Relaxed structures from a DFT study of an adlayer of atomic O on Ru(10-11)

They can include metastable forms and reference structures, such as a clean host or a free molecule. Learned potentials proposed many of the starting structures, and made any amorphous part.

A slab (O9Ru56), relaxed in rev-vdW-DF2 with the first 28 atoms held:
65
Lattice="9.7555 0 0 -4.8777 9.4871 0 0 0 22.5" pbc="T T F"
Ru 3.493 0 6
Ru 8.371 1.355 6
Ru 3.493 2.711 6
Ru -1.385 4.066 6
Ru 3.493 5.421 6
Ru -1.385 6.777 6
Ru 3.493 8.132 6
Ru 0.866 0 6.343
Ru 5.743 1.355 6.343
Ru 0.866 2.711 6.343
Ru 5.744 4.066 6.343
Ru 0.866 5.421 6.343
Ru 5.744 6.777 6.343
Ru 0.866 8.132 6.343
Ru 7.241 0 8.058
Ru 2.363 1.355 8.058
Ru 7.241 2.711 8.058
Ru 2.363 4.066 8.058
Ru -2.515 5.421 8.058
Ru 2.363 6.777 8.058
Ru -2.515 8.132 8.058
Ru 4.614 0 8.401
Ru -0.264 1.355 8.401
Ru 4.614 2.711 8.401
Ru -0.264 4.066 8.401
Ru 4.614 5.421 8.401
Ru -0.264 6.777 8.401
Ru 4.614 8.132 8.401
Ru 1.209 0 10.092
Ru 6.104 1.352 10.147
Ru 6.1 4.082 10.127
Ru 6.105 6.783 10.131
Ru 1.219 8.141 10.143
Ru 1.241 2.696 10.177
Ru 1.227 5.422 10.173
Ru 3.487 1.365 10.435
Ru 8.352 2.723 10.422
Ru -1.421 5.42 10.438
Ru 8.35 0.004 10.457
Ru 3.486 4.072 10.453
Ru 3.467 6.78 10.475
Ru -1.392 8.149 10.52
Ru 5.043 2.787 12.089
Ru 0.13 4.039 12.068
Ru 0.074 1.431 12.195
Ru 5.032 5.422 12.227
Ru 4.991 8.113 12.206
Ru 4.908 0.081 12.296
Ru 0.076 6.717 12.278
Ru 2.332 0.025 12.443
Ru 7.269 1.255 12.476
Ru 2.474 2.745 12.545
Ru 7.381 4.025 12.494
Ru -2.468 6.816 12.467
Ru 2.222 8.136 12.534
Ru 2.366 5.451 12.574
O 3.544 1.176 13.496
O 8.459 2.48 13.472
O -1.272 5.566 13.463
O 0.655 0.075 13.552
O 5.619 3.977 13.554
O 5.603 6.781 13.583
O 6.334 0.077 13.745
O 1.46 6.759 13.761
O 2.597 4.047 13.883

A slab (O9Ru56), relaxed in rev-vdW-DF2 with the first 28 atoms held:
65
Lattice="9.7555 0 0 -4.8777 9.4871 0 0 0 22.5" pbc="T T F"
Ru 3.493 0 6
Ru 8.371 1.355 6
Ru 3.493 2.711 6
Ru -1.385 4.066 6
Ru 3.493 5.421 6
Ru -1.385 6.777 6
Ru 3.493 8.132 6
Ru 0.866 0 6.343
Ru 5.743 1.355 6.343
Ru 0.866 2.711 6.343
Ru 5.744 4.066 6.343
Ru 0.866 5.421 6.343
Ru 5.744 6.777 6.343
Ru 0.866 8.132 6.343
Ru 7.241 0 8.058
Ru 2.363 1.355 8.058
Ru 7.241 2.711 8.058
Ru 2.363 4.066 8.058
Ru -2.515 5.421 8.058
Ru 2.363 6.777 8.058
Ru -2.515 8.132 8.058
Ru 4.614 0 8.401
Ru -0.264 1.355 8.401
Ru 4.614 2.711 8.401
Ru -0.264 4.066 8.401
Ru 4.614 5.421 8.401
Ru -0.264 6.777 8.401
Ru 4.614 8.132 8.401
Ru 1.222 0.011 10.138
Ru 1.221 2.704 10.14
Ru 6.1 4.076 10.149
Ru 1.207 5.42 10.144
Ru 6.087 6.787 10.142
Ru 1.226 8.129 10.145
Ru 6.106 1.358 10.169
Ru 8.359 0.017 10.439
Ru 8.36 2.699 10.439
Ru 3.485 4.064 10.44
Ru -1.389 5.444 10.444
Ru 3.49 6.758 10.446
Ru -1.392 8.146 10.444
Ru 3.462 1.358 10.466
Ru 0.083 4.016 12.118
Ru 4.961 8.187 12.118
Ru 4.985 0.027 12.191
Ru 0.138 1.362 12.233
Ru 4.986 2.697 12.189
Ru 4.944 5.419 12.222
Ru 0.059 6.792 12.221
Ru 2.347 5.555 12.448
Ru -2.532 6.653 12.448
Ru 7.249 1.362 12.541
Ru 2.464 2.764 12.496
Ru 7.188 4.066 12.539
Ru 2.311 8.136 12.536
Ru -2.417 9.437 12.498
O 3.638 1.353 13.455
O 3.456 4.328 13.481
O -1.423 7.874 13.488
O 0.718 2.817 13.565
O -4.166 9.394 13.562
O 6.38 0.006 13.704
O 6.374 2.714 13.707
O 6.311 5.471 13.73
O 1.432 6.739 13.728

A slab (O11Ru56), relaxed in rev-vdW-DF2 with the first 28 atoms held:
67
Lattice="9.7555 0 0 -4.8777 9.4871 0 0 0 22.5" pbc="T T F"
Ru 3.493 0 6
Ru 8.371 1.355 6
Ru 3.493 2.711 6
Ru -1.385 4.066 6
Ru 3.493 5.421 6
Ru -1.385 6.777 6
Ru 3.493 8.132 6
Ru 0.866 0 6.343
Ru 5.743 1.355 6.343
Ru 0.866 2.711 6.343
Ru 5.744 4.066 6.343
Ru 0.866 5.421 6.343
Ru 5.744 6.777 6.343
Ru 0.866 8.132 6.343
Ru 7.241 0 8.058
Ru 2.363 1.355 8.058
Ru 7.241 2.711 8.058
Ru 2.363 4.066 8.058
Ru -2.515 5.421 8.058
Ru 2.363 6.777 8.058
Ru -2.515 8.132 8.058
Ru 4.614 0 8.401
Ru -0.264 1.355 8.401
Ru 4.614 2.711 8.401
Ru -0.264 4.066 8.401
Ru 4.614 5.421 8.401
Ru -0.264 6.777 8.401
Ru 4.614 8.132 8.401
Ru 1.218 2.718 10.13
Ru 6.096 4.067 10.132
Ru 6.103 6.791 10.135
Ru -3.651 9.481 10.134
Ru 6.109 1.37 10.167
Ru 1.231 5.413 10.164
Ru 1.226 8.133 10.17
Ru 3.458 1.353 10.441
Ru 8.345 2.722 10.447
Ru 3.471 4.058 10.447
Ru -1.421 5.431 10.44
Ru 8.366 0.004 10.453
Ru 3.487 6.775 10.453
Ru -1.394 8.135 10.461
Ru 4.912 2.68 12.148
Ru 0.033 4.102 12.144
Ru 5.053 0.005 12.187
Ru 0.136 1.315 12.161
Ru 5.012 5.468 12.161
Ru 0.169 6.786 12.193
Ru 5.031 8.14 12.215
Ru 2.509 0.029 12.504
Ru 7.261 1.299 12.549
Ru 2.378 5.487 12.546
Ru -2.372 6.75 12.505
Ru 2.353 2.78 12.557
Ru 7.229 3.999 12.557
Ru 2.37 8.134 12.56
O 3.586 1.525 13.487
O 0.551 2.76 13.507
O 5.429 4.027 13.507
O -1.293 5.26 13.487
O -1.264 8.129 13.467
O 0.761 0.021 13.555
O 5.633 6.765 13.552
O 6.367 0.006 13.735
O 1.486 6.777 13.736
O 7.622 2.586 13.841
O 2.746 4.203 13.837

A slab (O11Ru56), relaxed in rev-vdW-DF2 with the first 28 atoms held:
67
Lattice="9.7555 0 0 -4.8777 9.4871 0 0 0 22.5" pbc="T T F"
Ru 3.493 0 6
Ru 8.371 1.355 6
Ru 3.493 2.711 6
Ru -1.385 4.066 6
Ru 3.493 5.421 6
Ru -1.385 6.777 6
Ru 3.493 8.132 6
Ru 0.866 0 6.343
Ru 5.743 1.355 6.343
Ru 0.866 2.711 6.343
Ru 5.744 4.066 6.343
Ru 0.866 5.421 6.343
Ru 5.744 6.777 6.343
Ru 0.866 8.132 6.343
Ru 7.241 0 8.058
Ru 2.363 1.355 8.058
Ru 7.241 2.711 8.058
Ru 2.363 4.066 8.058
Ru -2.515 5.421 8.058
Ru 2.363 6.777 8.058
Ru -2.515 8.132 8.058
Ru 4.614 0 8.401
Ru -0.264 1.355 8.401
Ru 4.614 2.711 8.401
Ru -0.264 4.066 8.401
Ru 4.614 5.421 8.401
Ru -0.264 6.777 8.401
Ru 4.614 8.132 8.401
Ru 6.065 1.385 10.098
Ru 6.143 4.091 10.111
Ru 6.145 6.758 10.114
Ru -3.692 9.467 10.1
Ru 1.223 2.7 10.15
Ru 1.258 5.423 10.163
Ru 1.22 8.152 10.152
Ru 8.331 0.03 10.443
Ru 3.453 1.324 10.444
Ru 3.503 4.07 10.432
Ru 3.503 6.775 10.433
Ru -1.387 2.715 10.459
Ru -1.362 5.423 10.475
Ru -1.388 8.134 10.454
Ru 4.959 2.814 12.155
Ru 0.187 4.072 12.175
Ru 5.053 5.424 12.212
Ru 0.19 6.783 12.168
Ru 4.963 8.032 12.157
Ru 4.741 0.003 12.372
Ru 2.193 0.093 12.422
Ru 7.069 1.27 12.421
Ru -0.137 1.359 12.37
Ru 7.381 4.032 12.498
Ru -2.371 6.812 12.498
Ru 2.395 2.655 12.609
Ru 2.389 5.428 12.557
Ru 2.399 8.195 12.609
O 4.04 1.728 13.483
O -1.264 5.42 13.471
O 4.043 9.123 13.481
O 8.168 2.43 13.551
O 5.661 4.047 13.563
O 5.665 6.799 13.563
O -1.587 8.42 13.55
O 6.237 0.047 13.732
O 1.358 1.316 13.732
O 1.519 4.068 13.708
O 1.514 6.787 13.706

A slab (O11Ru56), relaxed in rev-vdW-DF2 with the first 28 atoms held:
67
Lattice="9.7555 0 0 -4.8777 9.4871 0 0 0 22.5" pbc="T T F"
Ru 3.493 0 6
Ru 8.371 1.355 6
Ru 3.493 2.711 6
Ru -1.385 4.066 6
Ru 3.493 5.421 6
Ru -1.385 6.777 6
Ru 3.493 8.132 6
Ru 0.866 0 6.343
Ru 5.743 1.355 6.343
Ru 0.866 2.711 6.343
Ru 5.744 4.066 6.343
Ru 0.866 5.421 6.343
Ru 5.744 6.777 6.343
Ru 0.866 8.132 6.343
Ru 7.241 0 8.058
Ru 2.363 1.355 8.058
Ru 7.241 2.711 8.058
Ru 2.363 4.066 8.058
Ru -2.515 5.421 8.058
Ru 2.363 6.777 8.058
Ru -2.515 8.132 8.058
Ru 4.614 0 8.401
Ru -0.264 1.355 8.401
Ru 4.614 2.711 8.401
Ru -0.264 4.066 8.401
Ru 4.614 5.421 8.401
Ru -0.264 6.777 8.401
Ru 4.614 8.132 8.401
Ru 1.219 2.718 10.129
Ru 6.086 4.081 10.133
Ru 1.222 5.419 10.126
Ru 6.09 6.792 10.138
Ru 1.224 8.134 10.135
Ru -3.667 9.483 10.148
Ru 6.112 1.356 10.162
Ru -1.39 2.719 10.446
Ru 3.475 4.048 10.421
Ru -1.4 5.444 10.414
Ru -1.41 8.129 10.447
Ru 8.368 0.005 10.472
Ru 3.471 1.37 10.455
Ru 3.486 6.775 10.469
Ru 4.982 0.02 12.209
Ru 0.151 1.393 12.233
Ru 5.019 2.703 12.172
Ru 0.07 4.07 12.154
Ru 4.945 5.42 12.188
Ru 0.127 6.778 12.165
Ru 7.253 3.963 12.44
Ru 2.355 5.519 12.446
Ru 5.049 8.103 12.434
Ru 2.487 0.016 12.481
Ru 2.474 2.802 12.494
Ru -2.402 6.677 12.479
Ru 7.212 1.349 12.56
Ru 2.277 8.143 12.63
O 3.605 1.422 13.447
O 3.509 4.358 13.496
O -1.344 5.16 13.467
O -1.308 8.062 13.456
O 0.866 0.105 13.604
O 0.746 2.826 13.565
O 5.745 6.576 13.618
O 6.295 0.076 13.743
O 6.347 2.777 13.71
O 1.379 6.649 13.719
O 3.709 8.107 13.815

A slab (O11Ru56), relaxed in rev-vdW-DF2 with the first 28 atoms held:
67
Lattice="9.7555 0 0 -4.8777 9.4871 0 0 0 22.5" pbc="T T F"
Ru 3.493 0 6
Ru 8.371 1.355 6
Ru 3.493 2.711 6
Ru -1.385 4.066 6
Ru 3.493 5.421 6
Ru -1.385 6.777 6
Ru 3.493 8.132 6
Ru 0.866 0 6.343
Ru 5.743 1.355 6.343
Ru 0.866 2.711 6.343
Ru 5.744 4.066 6.343
Ru 0.866 5.421 6.343
Ru 5.744 6.777 6.343
Ru 0.866 8.132 6.343
Ru 7.241 0 8.058
Ru 2.363 1.355 8.058
Ru 7.241 2.711 8.058
Ru 2.363 4.066 8.058
Ru -2.515 5.421 8.058
Ru 2.363 6.777 8.058
Ru -2.515 8.132 8.058
Ru 4.614 0 8.401
Ru -0.264 1.355 8.401
Ru 4.614 2.711 8.401
Ru -0.264 4.066 8.401
Ru 4.614 5.421 8.401
Ru -0.264 6.777 8.401
Ru 4.614 8.132 8.401
Ru 1.215 -0.001 10.122
Ru 1.226 2.722 10.134
Ru 6.09 4.069 10.128
Ru 6.114 6.785 10.132
Ru 6.121 1.357 10.179
Ru 1.23 5.414 10.17
Ru 1.218 8.142 10.169
Ru 3.456 1.361 10.438
Ru -1.419 5.428 10.441
Ru -1.412 8.132 10.443
Ru 8.364 0.003 10.453
Ru 8.337 2.708 10.459
Ru 3.473 4.061 10.452
Ru 3.484 6.785 10.47
Ru 4.955 0.029 12.113
Ru 4.951 2.635 12.149
Ru 0.035 4.089 12.147
Ru 0.148 1.345 12.157
Ru 5.015 5.495 12.157
Ru 0.211 6.797 12.21
Ru 5.047 8.115 12.201
Ru 2.468 0.023 12.501
Ru -2.357 6.746 12.507
Ru 7.284 1.308 12.607
Ru 2.379 2.776 12.569
Ru 7.223 4.009 12.562
Ru 2.373 5.482 12.566
Ru 2.376 8.126 12.558
O -1.221 8.159 13.439
O 0.698 0.014 13.546
O 3.636 1.475 13.469
O 0.566 2.758 13.519
O 5.401 4.029 13.481
O -1.271 5.274 13.473
O 5.66 6.767 13.563
O 2.76 4.194 13.847
O 1.475 6.79 13.765
O 7.609 2.644 13.883
O 2.561 9.426 13.92

A slab (O14Ru56), relaxed in rev-vdW-DF2 with the first 28 atoms held:
70
Lattice="9.7555 0 0 -4.8777 9.4871 0 0 0 22.5" pbc="T T F"
Ru 3.493 0 6
Ru 8.371 1.355 6
Ru 3.493 2.711 6
Ru -1.385 4.066 6
Ru 3.493 5.421 6
Ru -1.385 6.777 6
Ru 3.493 8.132 6
Ru 0.866 0 6.343
Ru 5.743 1.355 6.343
Ru 0.866 2.711 6.343
Ru 5.744 4.066 6.343
Ru 0.866 5.421 6.343
Ru 5.744 6.777 6.343
Ru 0.866 8.132 6.343
Ru 7.241 0 8.058
Ru 2.363 1.355 8.058
Ru 7.241 2.711 8.058
Ru 2.363 4.066 8.058
Ru -2.515 5.421 8.058
Ru 2.363 6.777 8.058
Ru -2.515 8.132 8.058
Ru 4.614 0 8.401
Ru -0.264 1.355 8.401
Ru 4.614 2.711 8.401
Ru -0.264 4.066 8.401
Ru 4.614 5.421 8.401
Ru -0.264 6.777 8.401
Ru 4.614 8.132 8.401
Ru 1.254 0.005 10.095
Ru 6.132 1.361 10.095
Ru 1.254 2.716 10.095
Ru 6.132 4.071 10.095
Ru 1.254 5.427 10.095
Ru 6.132 6.782 10.095
Ru 1.254 8.137 10.095
Ru 8.373 0 10.429
Ru 3.495 1.356 10.43
Ru -1.382 2.711 10.429
Ru 3.496 4.066 10.429
Ru -1.382 5.422 10.43
Ru 3.495 6.777 10.429
Ru -1.382 8.132 10.43
Ru 4.879 0.003 12.245
Ru 0.003 1.358 12.244
Ru 4.88 2.714 12.244
Ru 0.002 4.069 12.244
Ru 4.882 5.425 12.243
Ru 0.001 6.78 12.245
Ru 4.882 8.135 12.243
Ru 2.183 0.006 12.562
Ru 7.06 1.362 12.56
Ru 2.183 2.716 12.561
Ru 7.061 4.071 12.561
Ru 2.181 5.428 12.56
Ru -2.694 6.782 12.562
Ru 2.181 8.137 12.56
O 3.706 0.006 13.697
O 6.226 0.006 13.733
O 1.348 1.361 13.733
O 8.583 1.36 13.695
O 3.705 2.718 13.696
O 6.226 2.716 13.733
O -1.172 4.072 13.696
O 1.348 4.072 13.733
O 3.705 5.428 13.693
O 6.227 5.427 13.734
O -1.172 6.784 13.698
O 1.348 6.782 13.733
O -3.529 8.138 13.734
O 3.706 8.137 13.693

A slab (O14Ru56), relaxed in rev-vdW-DF2 with the first 28 atoms held:
70
Lattice="9.7555 0 0 -4.8777 9.4871 0 0 0 22.5" pbc="T T F"
Ru 3.493 0 6
Ru 8.371 1.355 6
Ru 3.493 2.711 6
Ru -1.385 4.066 6
Ru 3.493 5.421 6
Ru -1.385 6.777 6
Ru 3.493 8.132 6
Ru 0.866 0 6.343
Ru 5.743 1.355 6.343
Ru 0.866 2.711 6.343
Ru 5.744 4.066 6.343
Ru 0.866 5.421 6.343
Ru 5.744 6.777 6.343
Ru 0.866 8.132 6.343
Ru 7.241 0 8.058
Ru 2.363 1.355 8.058
Ru 7.241 2.711 8.058
Ru 2.363 4.066 8.058
Ru -2.515 5.421 8.058
Ru 2.363 6.777 8.058
Ru -2.515 8.132 8.058
Ru 4.614 0 8.401
Ru -0.264 1.355 8.401
Ru 4.614 2.711 8.401
Ru -0.264 4.066 8.401
Ru 4.614 5.421 8.401
Ru -0.264 6.777 8.401
Ru 4.614 8.132 8.401
Ru 1.25 0.001 10.139
Ru 6.13 1.36 10.14
Ru 1.25 2.717 10.139
Ru 6.125 4.069 10.139
Ru 1.252 5.423 10.14
Ru 6.129 6.784 10.139
Ru 1.247 8.136 10.14
Ru 8.345 0.002 10.462
Ru 3.469 1.358 10.462
Ru 8.347 2.713 10.462
Ru 3.47 4.069 10.462
Ru -1.41 5.423 10.462
Ru 3.468 6.779 10.462
Ru -1.407 8.134 10.462
Ru 5.008 0.028 12.126
Ru 0.13 1.357 12.122
Ru 5.009 2.698 12.126
Ru 0.131 4.084 12.128
Ru 5.007 5.444 12.124
Ru 0.13 6.762 12.124
Ru 5.01 8.133 12.128
Ru 2.434 0.006 12.631
Ru 7.316 1.362 12.635
Ru 2.433 2.716 12.629
Ru 7.308 4.073 12.627
Ru 2.437 5.427 12.635
Ru -2.442 6.783 12.633
Ru 2.43 8.138 12.627
O 0.497 0.004 13.498
O 5.383 1.361 13.516
O 0.495 2.715 13.491
O 5.369 4.072 13.482
O 0.503 5.425 13.513
O 5.38 6.783 13.508
O 0.491 8.136 13.48
O 7.743 0.003 13.914
O 2.863 1.363 13.914
O 7.745 2.723 13.914
O 2.869 4.07 13.914
O -2.015 5.427 13.914
O 2.864 6.788 13.914
O -2.008 8.141 13.915

A slab (O14Ru56), relaxed in rev-vdW-DF2 with the first 28 atoms held:
70
Lattice="9.7555 0 0 -4.8777 9.4871 0 0 0 22.5" pbc="T T F"
Ru 3.493 0 6
Ru 8.371 1.355 6
Ru 3.493 2.711 6
Ru -1.385 4.066 6
Ru 3.493 5.421 6
Ru -1.385 6.777 6
Ru 3.493 8.132 6
Ru 0.866 0 6.343
Ru 5.743 1.355 6.343
Ru 0.866 2.711 6.343
Ru 5.744 4.066 6.343
Ru 0.866 5.421 6.343
Ru 5.744 6.777 6.343
Ru 0.866 8.132 6.343
Ru 7.241 0 8.058
Ru 2.363 1.355 8.058
Ru 7.241 2.711 8.058
Ru 2.363 4.066 8.058
Ru -2.515 5.421 8.058
Ru 2.363 6.777 8.058
Ru -2.515 8.132 8.058
Ru 4.614 0 8.401
Ru -0.264 1.355 8.401
Ru 4.614 2.711 8.401
Ru -0.264 4.066 8.401
Ru 4.614 5.421 8.401
Ru -0.264 6.777 8.401
Ru 4.614 8.132 8.401
Ru 6.143 1.357 10.105
Ru 1.232 2.708 10.116
Ru 6.086 4.057 10.062
Ru 1.217 5.432 10.104
Ru 6.111 6.761 10.066
Ru 1.239 8.136 10.136
Ru -3.639 9.473 10.095
Ru 3.49 1.322 10.443
Ru -1.378 2.709 10.425
Ru 3.473 4.052 10.406
Ru -1.403 5.424 10.415
Ru 3.49 6.79 10.43
Ru -1.393 8.169 10.441
Ru 3.523 9.478 10.472
Ru 5.163 8.173 12.112
Ru 4.849 2.641 12.246
Ru -0.112 6.92 12.244
Ru 0.11 1.302 12.296
Ru -0.172 4.096 12.343
Ru 4.673 5.425 12.307
Ru 0.373 9.471 12.294
Ru 6.969 4.103 12.436
Ru -2.611 6.587 12.44
Ru 7.284 1.557 12.516
Ru 2.25 2.986 12.537
Ru 2.09 5.615 12.558
Ru 2.697 0.118 12.781
Ru 2.677 8.19 12.797
O 3.877 3.848 13.428
O -1.032 5.604 13.429
O 4.181 1.224 13.492
O -0.875 2.51 13.476
O -0.779 8.367 13.487
O 4.224 9.19 13.508
O 3.58 6.483 13.594
O -3.262 8.137 13.583
O 1.562 1.411 13.688
O 6.27 2.749 13.691
O 1.277 4.193 13.733
O 6.125 5.428 13.667
O 1.271 6.99 13.675
O 6.595 0.088 13.777

A slab (O15Ru56), relaxed in rev-vdW-DF2 with the first 28 atoms held:
71
Lattice="9.7555 0 0 -4.8777 9.4871 0 0 0 22.5" pbc="T T F"
Ru 3.493 0 6
Ru 8.371 1.355 6
Ru 3.493 2.711 6
Ru -1.385 4.066 6
Ru 3.493 5.421 6
Ru -1.385 6.777 6
Ru 3.493 8.132 6
Ru 0.866 0 6.343
Ru 5.743 1.355 6.343
Ru 0.866 2.711 6.343
Ru 5.744 4.066 6.343
Ru 0.866 5.421 6.343
Ru 5.744 6.777 6.343
Ru 0.866 8.132 6.343
Ru 7.241 0 8.058
Ru 2.363 1.355 8.058
Ru 7.241 2.711 8.058
Ru 2.363 4.066 8.058
Ru -2.515 5.421 8.058
Ru 2.363 6.777 8.058
Ru -2.515 8.132 8.058
Ru 4.614 0 8.401
Ru -0.264 1.355 8.401
Ru 4.614 2.711 8.401
Ru -0.264 4.066 8.401
Ru 4.614 5.421 8.401
Ru -0.264 6.777 8.401
Ru 4.614 8.132 8.401
Ru 6.111 1.362 10.136
Ru 1.203 2.74 10.06
Ru 6.128 4.067 10.148
Ru 1.258 5.427 10.147
Ru 6.119 6.778 10.126
Ru -3.68 9.476 10.08
Ru 1.249 8.147 10.157
Ru 3.466 1.376 10.411
Ru 8.355 0.004 10.467
Ru -1.402 2.726 10.466
Ru 3.476 4.103 10.467
Ru -1.394 5.415 10.479
Ru 3.483 6.786 10.478
Ru -1.424 8.126 10.511
Ru 0.161 1.434 12.077
O 2.354 1.483 12.086
Ru 0.22 3.997 12.122
Ru 5.06 5.42 12.146
Ru 0.171 6.81 12.141
Ru 5.091 8.104 12.101
Ru 4.976 2.764 12.181
Ru 0.129 9.424 12.172
Ru 7.344 1.345 12.584
Ru 7.354 4.027 12.634
Ru 2.502 8.153 12.611
Ru 2.492 5.459 12.676
Ru -2.35 6.677 12.74
Ru -2.213 9.208 13.173
O 0.669 0.023 13.382
O 5.432 1.352 13.475
O 0.747 2.724 13.534
O 5.507 4.082 13.545
O 0.571 5.402 13.459
O 5.454 6.781 13.513
O 0.65 8.109 13.553
Ru 2.714 2.778 13.692
O 7.858 0.034 13.861
O 7.842 2.66 13.877
O -1.895 5.286 13.949
O 2.943 6.852 13.903
O 3.023 4.386 14.315
O -1.881 7.821 14.267
O 3.021 1.171 14.481

A slab (O15Ru56), relaxed in rev-vdW-DF2 with the first 28 atoms held:
71
Lattice="9.7555 0 0 -4.8777 9.4871 0 0 0 22.5" pbc="T T F"
Ru 3.493 0 6
Ru 8.371 1.355 6
Ru 3.493 2.711 6
Ru -1.385 4.066 6
Ru 3.493 5.421 6
Ru -1.385 6.777 6
Ru 3.493 8.132 6
Ru 0.866 0 6.343
Ru 5.743 1.355 6.343
Ru 0.866 2.711 6.343
Ru 5.744 4.066 6.343
Ru 0.866 5.421 6.343
Ru 5.744 6.777 6.343
Ru 0.866 8.132 6.343
Ru 7.241 0 8.058
Ru 2.363 1.355 8.058
Ru 7.241 2.711 8.058
Ru 2.363 4.066 8.058
Ru -2.515 5.421 8.058
Ru 2.363 6.777 8.058
Ru -2.515 8.132 8.058
Ru 4.614 0 8.401
Ru -0.264 1.355 8.401
Ru 4.614 2.711 8.401
Ru -0.264 4.066 8.401
Ru 4.614 5.421 8.401
Ru -0.264 6.777 8.401
Ru 4.614 8.132 8.401
Ru 6.16 1.359 10.097
Ru 6.117 4.058 10.11
Ru 1.243 5.442 10.1
Ru 6.124 6.77 10.097
Ru 1.242 8.151 10.109
Ru 1.239 2.733 10.159
Ru -3.637 9.476 10.152
Ru 3.536 1.357 10.263
Ru 8.369 0.005 10.439
Ru -1.388 2.708 10.437
Ru 3.466 4.085 10.45
Ru -1.394 5.413 10.428
Ru 3.486 6.786 10.429
Ru -1.409 8.117 10.448
O 3.212 1.361 12.145
Ru -0.032 6.784 12.249
Ru 0.083 1.359 12.261
Ru 4.89 2.743 12.298
Ru -0.034 4.115 12.268
Ru 4.844 5.421 12.253
Ru 4.837 8.09 12.268
Ru 0.012 9.461 12.301
Ru 7.07 1.36 12.552
Ru 7.042 4.057 12.572
Ru 2.16 5.509 12.585
Ru -2.719 6.7 12.581
Ru 2.165 8.152 12.575
Ru 2.163 2.917 12.741
Ru -2.715 9.291 12.741
O 8.616 1.363 13.673
O -1.205 4.038 13.718
O 3.675 5.533 13.717
O -1.203 6.673 13.712
O 3.673 8.174 13.722
O 6.248 0.031 13.761
O 1.377 1.36 13.796
O 6.249 2.692 13.759
O 3.733 3.035 13.811
O 1.257 4.238 13.802
O 6.177 5.366 13.75
O 1.297 6.843 13.751
O -3.623 7.968 13.797
O -1.145 9.172 13.813

A slab (O15Ru56), relaxed in rev-vdW-DF2 with the first 28 atoms held:
71
Lattice="9.7555 0 0 -4.8777 9.4871 0 0 0 22.5" pbc="T T F"
Ru 3.493 0 6
Ru 8.371 1.355 6
Ru 3.493 2.711 6
Ru -1.385 4.066 6
Ru 3.493 5.421 6
Ru -1.385 6.777 6
Ru 3.493 8.132 6
Ru 0.866 0 6.343
Ru 5.743 1.355 6.343
Ru 0.866 2.711 6.343
Ru 5.744 4.066 6.343
Ru 0.866 5.421 6.343
Ru 5.744 6.777 6.343
Ru 0.866 8.132 6.343
Ru 7.241 0 8.058
Ru 2.363 1.355 8.058
Ru 7.241 2.711 8.058
Ru 2.363 4.066 8.058
Ru -2.515 5.421 8.058
Ru 2.363 6.777 8.058
Ru -2.515 8.132 8.058
Ru 4.614 0 8.401
Ru -0.264 1.355 8.401
Ru 4.614 2.711 8.401
Ru -0.264 4.066 8.401
Ru 4.614 5.421 8.401
Ru -0.264 6.777 8.401
Ru 4.614 8.132 8.401
Ru 6.136 1.358 10.129
Ru 1.205 2.719 10.091
Ru 6.134 4.069 10.143
Ru 6.124 6.782 10.148
Ru 1.258 8.136 10.147
Ru 1.242 0.02 10.152
Ru 1.246 5.422 10.159
Ru 3.485 1.36 10.397
Ru 3.469 4.111 10.433
Ru 8.356 0.012 10.459
Ru 8.353 2.716 10.477
Ru -1.386 5.41 10.48
Ru 3.473 6.784 10.469
Ru -1.405 8.132 10.462
Ru 0.129 1.358 12.138
Ru 4.997 2.731 12.1
Ru 0.165 3.995 12.119
Ru 4.997 5.382 12.119
Ru 0.131 6.844 12.126
Ru 5.02 8.17 12.12
Ru 0.149 9.434 12.131
O 3.034 2.145 12.392
Ru 7.3 1.36 12.638
Ru 7.301 4.078 12.633
Ru 2.43 5.451 12.638
Ru -2.435 6.79 12.617
Ru 2.465 8.141 12.649
Ru 2.549 0.073 12.831
O 0.505 5.413 13.432
O 0.467 0.015 13.506
O 5.402 1.361 13.455
O 5.399 4.06 13.514
O 5.379 6.772 13.45
O 0.546 8.13 13.549
O 0.375 2.693 13.668
O 7.753 0.032 13.921
O 7.71 2.717 13.923
O -2 5.426 13.898
O 2.881 6.809 13.923
O -2.089 8.098 13.96
Ru 2.222 2.663 14.102
O 2.852 4.311 14.286
O 2.846 1.092 14.65

A slab (O15Ru56), relaxed in rev-vdW-DF2 with the first 28 atoms held:
71
Lattice="9.7555 0 0 -4.8777 9.4871 0 0 0 22.5" pbc="T T F"
Ru 3.493 0 6
Ru 8.371 1.355 6
Ru 3.493 2.711 6
Ru -1.385 4.066 6
Ru 3.493 5.421 6
Ru -1.385 6.777 6
Ru 3.493 8.132 6
Ru 0.866 0 6.343
Ru 5.743 1.355 6.343
Ru 0.866 2.711 6.343
Ru 5.744 4.066 6.343
Ru 0.866 5.421 6.343
Ru 5.744 6.777 6.343
Ru 0.866 8.132 6.343
Ru 7.241 0 8.058
Ru 2.363 1.355 8.058
Ru 7.241 2.711 8.058
Ru 2.363 4.066 8.058
Ru -2.515 5.421 8.058
Ru 2.363 6.777 8.058
Ru -2.515 8.132 8.058
Ru 4.614 0 8.401
Ru -0.264 1.355 8.401
Ru 4.614 2.711 8.401
Ru -0.264 4.066 8.401
Ru 4.614 5.421 8.401
Ru -0.264 6.777 8.401
Ru 4.614 8.132 8.401
Ru 6.149 1.357 10.123
Ru 1.165 2.716 10.07
Ru 6.147 4.074 10.122
Ru 6.135 6.766 10.143
Ru 1.258 8.15 10.14
Ru 1.229 -0.001 10.157
Ru 1.231 5.429 10.155
Ru 8.375 0.019 10.476
Ru 3.432 1.349 10.479
Ru -1.39 2.717 10.493
Ru 3.431 4.073 10.48
Ru -1.382 5.409 10.477
Ru 3.465 6.769 10.452
Ru -1.411 8.144 10.455
O 3.125 2.713 12.023
Ru 5.101 2.71 12.1
Ru 5.007 5.465 12.129
Ru 0.126 6.849 12.117
Ru 5.001 8.062 12.112
Ru 0.132 9.453 12.13
Ru 0.162 1.438 12.158
Ru 0.165 3.998 12.16
Ru 7.32 1.355 12.645
Ru 7.316 4.076 12.644
Ru -2.425 6.747 12.645
Ru 2.449 8.168 12.643
Ru 2.435 5.516 12.655
Ru -2.443 9.401 12.652
O 0.493 5.446 13.441
O -4.386 9.469 13.431
O 5.407 1.347 13.475
O 5.407 4.078 13.47
O 5.4 6.768 13.535
O 0.521 8.146 13.536
O 0.223 2.715 13.762
Ru 2.1 2.716 13.775
O 7.766 0.029 13.933
O 7.663 2.717 13.947
O -1.991 5.402 13.935
O 2.854 6.837 13.948
O -2.024 8.084 13.947
O 2.849 1.144 14.186
O 2.851 4.286 14.188
